Relaxed structures: R-3c PrAlO3(0001) on Pmc21 AlGaN2(010) [wurtzite (10-10)]

2 cells of PrAlO3(0001) on 3 of AlGaN2(010), with [2-1-10] along [001]; the film is strained by +2.0% and −4.6% in the plane and +0.8% along its normal. The learned potential PET-MAD placed the film on the substrate, for up to three pairs of terminations. DFT then relaxed up to 6 Å on each side of the interface, with the rest of the substrate held and the rest of the film rigid, and the same atoms of each slab alone.

The interface (42 Al, 24 Ga, 48 N, 54 O and 18 Pr atoms), relaxed in r2SCAN+rVV10:
186
Lattice="0 5.0877 0 -9.4244 0 0 0 0 56" pbc="T T F"
N -6.283 1.965 7.379
N -3.141 1.965 7.379
N 0 1.965 7.379
Ga -6.283 0.17 7.592
Ga -3.142 0.17 7.592
Ga 0 0.17 7.592
Al -7.853 2.531 8.141
Al -4.711 2.531 8.141
Al -1.57 2.531 8.141
N -7.853 4.422 8.247
N -4.712 4.422 8.247
N -1.57 4.422 8.247
N -7.854 1.895 9.983
N -4.713 1.895 9.983
N -1.571 1.895 9.983
Al -7.854 0.012 10.067
Al -4.712 0.012 10.067
Al -1.571 0.012 10.067
Ga -6.283 2.53 10.91
Ga -3.142 2.53 10.91
Ga 0 2.53 10.91
N -6.283 4.499 10.892
N -3.142 4.499 10.892
N 0 4.499 10.892
Ga -6.283 0.002 12.75
Ga -3.141 0.002 12.75
Ga 0 0.002 12.75
N -6.283 1.963 12.779
N -3.141 1.963 12.779
N 0 1.963 12.779
Al -7.854 2.544 13.651
Al -4.712 2.544 13.651
Al -1.571 2.544 13.651
N -7.854 4.433 13.689
N -4.712 4.433 13.689
N -1.571 4.433 13.689
N -7.854 1.889 15.416
N -4.712 1.889 15.416
N -1.571 1.889 15.416
Al -7.854 0 15.454
Al -4.712 0 15.454
Al -1.571 0 15.454
N -6.283 4.507 16.326
N -3.141 4.507 16.326
N 0 4.507 16.326
Ga -6.283 2.546 16.355
Ga -3.141 2.546 16.355
Ga 0 2.546 16.355
Ga -6.283 0.002 18.185
Ga -3.141 0.002 18.185
Ga 0 0.002 18.185
N -6.283 1.963 18.214
N -3.141 1.963 18.214
N 0 1.963 18.214
Al -7.854 2.544 19.086
Al -4.712 2.544 19.086
Al -1.571 2.544 19.086
N -7.854 4.433 19.124
N -4.712 4.433 19.124
N -1.571 4.433 19.124
Al -7.854 0 20.889
Al -4.712 0 20.889
Al -1.571 0 20.889
N -7.854 1.889 20.851
N -4.712 1.889 20.851
N -1.571 1.889 20.851
Ga -6.283 2.546 21.79
Ga -3.141 2.546 21.79
Ga 0 2.546 21.79
N -6.283 4.507 21.761
N -3.141 4.507 21.761
N 0 4.507 21.761
Ga -9.393 0.002 23.613
Ga -6.232 0.008 23.626
N -9.415 1.963 23.633
N -6.25 1.966 23.65
Ga -3.207 5.077 23.616
N -3.188 1.948 23.663
N -1.6 4.403 24.415
Al -1.59 2.524 24.458
Al -7.827 2.575 24.465
N -7.788 4.459 24.527
Al -4.728 2.536 24.615
N -4.725 4.44 24.698
Al -1.649 5.048 26.132
N -1.578 1.854 26.233
N -7.84 1.953 26.22
Al -7.764 0.067 26.305
N -4.762 1.876 26.448
Al -4.688 5.05 26.579
N -9.416 4.58 26.819
Ga -0.003 2.73 26.961
Ga -3.111 2.518 27.23
Ga -6.377 2.611 27.317
N -3.026 4.424 27.271
N -6.327 4.555 27.54
Pr -0.614 0.355 28.841
O -7.155 1.8 28.817
O -2.749 1.636 28.924
O -0.369 2.822 28.895
Al -6.609 0.273 29.554
Al -1.905 2.773 29.999
O -8.251 0.066 30.517
O -5.797 4.092 30.636
O -1.46 4.345 30.743
Pr -8.093 2.724 30.792
Pr -3.683 0.322 30.873
O -5.889 1.429 30.948
O -3.438 2.833 31.027
O -0.987 1.744 31.122
Al -5.102 2.835 31.849
Al -0.441 0.26 31.993
O -9.213 3.918 32.906
Pr -6.623 0.284 33.034
O -6.689 2.934 32.98
O -1.98 0.35 33.084
O -8.811 1.338 33.068
O -4.42 1.53 33.051
Pr -2.065 2.852 33.091
O -4.316 4.08 33.05
Al -3.577 0.296 34.132
Al -8.275 2.813 34.083
O -5.146 0.179 35.215
Pr -0.446 0.27 35.213
O -7.404 1.651 35.249
O -2.911 1.662 35.171
O -0.434 2.722 35.215
Pr -5.158 2.814 35.213
O -7.624 4.206 35.171
O -2.692 4.195 35.249
Al -6.728 0.282 36.299
Al -2.015 2.826 36.299
O -1.337 1.457 37.347
O -6.049 4.001 37.347
Pr -3.592 0.295 37.386
O -8.306 0.385 37.385
O -5.829 1.446 37.427
Pr -8.304 2.839 37.386
O -3.594 2.929 37.385
O -1.117 3.99 37.427
Al -0.445 0.282 38.474
Al -5.157 2.826 38.474
O -9.194 1.662 39.521
O -4.482 4.206 39.521
O -2.005 0.179 39.565
Pr -6.729 0.27 39.562
O -4.263 1.651 39.599
O -6.717 2.722 39.565
Pr -2.017 2.814 39.562
O -8.975 4.195 39.599
Al -3.586 0.282 40.649
Al -8.298 2.826 40.649
Pr -0.451 0.295 41.736
O -5.165 0.385 41.735
O -7.62 1.457 41.697
Pr -5.163 2.839 41.736
O -0.453 2.929 41.735
O -2.907 4.001 41.697
O -2.688 1.446 41.777
O -7.4 3.99 41.777
Al -6.747 0.301 42.835
Al -2.038 2.829 42.855
O -6.158 1.746 43.823
Pr -3.554 0.271 43.907
Pr -8.396 2.816 43.882
O -3.625 2.791 43.896
O -1.323 4.182 43.895
O -8.332 0.199 43.954
O -1.185 1.631 44.018
O -5.84 4.277 44.016
Al -5.191 2.857 44.979
Al -0.531 0.261 45.153
O -4.621 1.382 45.833
Pr -6.765 0.304 46.047
O -2.171 0.282 46.142
O -6.748 2.917 46.132
O -9.015 1.448 46.204
Pr -2.107 2.8 46.206
O -9.251 3.988 46.177
O -4.279 3.922 46.256
Al -3.8 0.453 47.114
Al -8.328 2.8 47.055
O -3.193 1.905 48.032
O -5.314 0.193 48.142
Pr -5.382 2.87 48.356
O -7.628 2.753 48.596

The strained slab of R-3c PrAlO3(0001) alone (18 Al, 54 O and 18 Pr atoms), relaxed in r2SCAN+rVV10:
90
Lattice="0 5.0877 0 -9.4244 0 0 0 0 33.6" pbc="T T F"
O -7.416 0.406 6.698
Pr -0.235 0.185 6.956
O -0.257 2.89 7.186
O -2.399 1.202 7.27
Al -6.702 0.311 8.225
Al -1.794 2.631 8.183
O -1.342 4.266 9.034
Pr -3.485 0.291 9.117
O -6.064 1.681 9.096
O -5.724 4.247 9.114
O -8.271 0.138 9.163
O -3.422 2.798 9.177
Pr -8.274 2.779 9.255
O -0.966 1.721 9.474
Al -5.076 2.841 10.133
Al -0.409 0.234 10.307
O -4.439 1.437 11.245
O -6.686 2.929 11.328
O -9.22 3.882 11.262
Pr -6.624 0.286 11.39
O -1.978 0.319 11.381
Pr -2.057 2.828 11.379
O -4.255 3.97 11.411
O -8.836 1.326 11.46
Al -3.565 0.265 12.429
Al -8.276 2.797 12.442
O -5.142 0.171 13.537
Pr -0.442 0.262 13.535
O -2.907 1.654 13.494
O -0.43 2.715 13.537
Pr -5.154 2.806 13.535
O -7.62 4.198 13.494
O -7.4 1.644 13.571
O -2.688 4.188 13.571
Al -6.724 0.274 14.621
Al -2.011 2.818 14.621
Pr -3.588 0.287 15.708
O -8.302 0.378 15.707
O -5.825 1.438 15.75
O -1.333 1.449 15.669
Pr -8.3 2.831 15.708
O -3.59 2.922 15.707
O -6.045 3.993 15.669
O -1.113 3.982 15.75
Al -0.441 0.275 16.797
Al -5.153 2.819 16.797
O -9.19 1.654 17.843
O -4.478 4.198 17.843
O -2.001 0.171 17.887
Pr -6.725 0.262 17.885
O -4.258 1.644 17.921
O -6.713 2.715 17.887
Pr -2.013 2.806 17.885
O -8.971 4.188 17.921
Al -3.582 0.274 18.971
Al -8.294 2.818 18.971
O -7.616 1.449 20.019
O -2.903 3.993 20.019
Pr -0.447 0.287 20.058
O -5.161 0.378 20.057
O -2.684 1.438 20.099
Pr -5.159 2.831 20.058
O -0.449 2.922 20.057
O -7.396 3.982 20.099
Al -6.743 0.293 21.158
Al -2.034 2.821 21.177
O -6.154 1.739 22.145
Pr -3.55 0.263 22.23
Pr -8.392 2.809 22.204
O -3.621 2.784 22.218
O -1.319 4.175 22.217
O -8.328 0.192 22.276
O -1.181 1.624 22.34
O -5.836 4.27 22.338
Al -5.187 2.849 23.301
Al -0.527 0.254 23.475
O -4.617 1.375 24.155
Pr -6.761 0.296 24.369
O -2.167 0.275 24.464
O -9.011 1.441 24.526
Pr -2.103 2.792 24.528
O -6.744 2.91 24.455
O -9.247 3.98 24.5
O -4.276 3.914 24.578
Al -3.796 0.445 25.436
Al -8.324 2.792 25.377
O -3.189 1.897 26.354
O -5.31 0.185 26.464
Pr -5.378 2.863 26.678
O -7.624 2.745 26.919
